Relaxed structures: P4/mbm KAlF4(001) on Fm-3m CaO(100)

1 cell of KAlF4(001) on 2 of CaO(100), with [010] along [001]; the film is strained by −3.8% and −3.8% in the plane and +2.0% along its normal. The learned potential PET-MAD placed the film on the substrate, for up to three pairs of terminations. DFT then relaxed up to 6 Å on each side of the interface, with the rest of the substrate held and the rest of the film rigid, and the same atoms of each slab alone.

The interface (6 Al, 16 Ca, 24 F, 6 K and 16 O atoms), relaxed in r2SCAN+rVV10:
68
Lattice="3.3892 3.3892 0 -3.3892 3.3892 0 0 0 50.4" pbc="T T F"
O -0.001 3.386 6.924
Ca -1.694 5.081 6.893
Ca 1.695 5.081 6.893
O -0.001 6.775 6.924
O 1.694 1.694 9.269
Ca -3.388 3.388 9.259
Ca 0.001 3.388 9.259
O 1.694 5.084 9.269
O 0 0 11.651
Ca -1.695 1.695 11.651
Ca 1.695 1.695 11.651
O 0 3.389 11.651
Ca 0 0 14.047
O -1.695 1.695 14.047
O 1.695 1.695 14.047
Ca 0 3.389 14.047
O 0 0 16.444
Ca -1.695 1.695 16.444
Ca 1.695 1.695 16.444
O 0 3.389 16.444
Ca 0 0 18.84
O -1.695 1.695 18.84
O 1.695 1.695 18.84
Ca 0 3.389 18.84
Ca -1.693 1.695 21.224
Ca 1.69 1.695 21.218
O -0.001 3.394 21.238
O -0.001 6.775 21.238
O -1.682 1.696 23.538
O 1.688 1.696 23.562
Ca -0.006 3.406 23.587
Ca -0.006 6.765 23.587
K 1.455 1.702 26.146
F 0.003 3.644 26.744
F 0.001 6.54 26.744
F -0.523 1.703 28.209
F 1.619 2.914 28.528
Al -0.075 3.406 28.509
Al 3.314 3.389 28.51
F -1.77 3.882 28.526
F 0.411 5.092 28.837
F -0.154 0.213 30.279
F -0.155 3.195 30.279
K 1.542 1.704 31.629
K 1.542 5.093 31.629
F -0.155 3.399 32.962
F 3.238 3.401 32.962
F 1.542 2.916 34.749
F 0.332 5.094 34.749
F -0.637 1.706 34.753
Al -0.153 3.401 34.751
Al 3.237 3.4 34.751
F -1.847 3.885 34.754
F -0.151 3.401 36.541
F 3.236 3.398 36.541
K 1.542 1.704 37.875
K 1.542 5.093 37.874
F -0.169 3.403 39.223
F 3.245 3.404 39.222
F -0.65 1.702 41.019
F 1.537 2.912 40.985
Al -0.157 3.397 41.01
Al 3.231 3.397 41.009
F -1.852 3.875 41.025
F 0.335 5.091 41.017
F -0.142 3.395 42.801
F 3.213 3.392 42.801
K 1.536 5.103 43.558

The strained slab of P4/mbm KAlF4(001) alone (6 Al, 24 F and 6 K atoms), relaxed in r2SCAN+rVV10:
36
Lattice="3.3892 3.3892 0 -3.3892 3.3892 0 0 0 30.72" pbc="T T F"
K 1.457 1.703 6.586
F 0.004 3.648 7.328
F -0.007 6.544 7.329
F -0.528 1.708 8.785
F 1.618 2.912 9.099
Al -0.076 3.411 9.09
Al 3.313 3.394 9.09
F -1.771 3.892 9.084
F 0.412 5.097 9.425
F -0.155 0.223 10.857
F -0.165 3.196 10.857
K 1.537 1.707 12.216
K 1.537 5.096 12.215
F -0.16 3.402 13.548
F 3.233 3.405 13.548
F -0.642 1.709 15.34
F 1.537 2.919 15.335
Al -0.158 3.404 15.338
Al 3.232 3.403 15.338
F -1.852 3.888 15.34
F 0.327 5.098 15.335
F -0.156 3.404 17.127
F 3.231 3.401 17.127
K 1.537 1.707 18.461
K 1.537 5.096 18.461
F -0.174 3.406 19.809
F 3.24 3.407 19.809
F -0.655 1.705 21.606
F 1.532 2.915 21.572
Al -0.162 3.4 21.596
Al 3.226 3.4 21.596
F -1.857 3.878 21.611
F 0.33 5.094 21.604
F -0.147 3.398 23.388
F 3.208 3.395 23.387
K 1.531 5.106 24.145
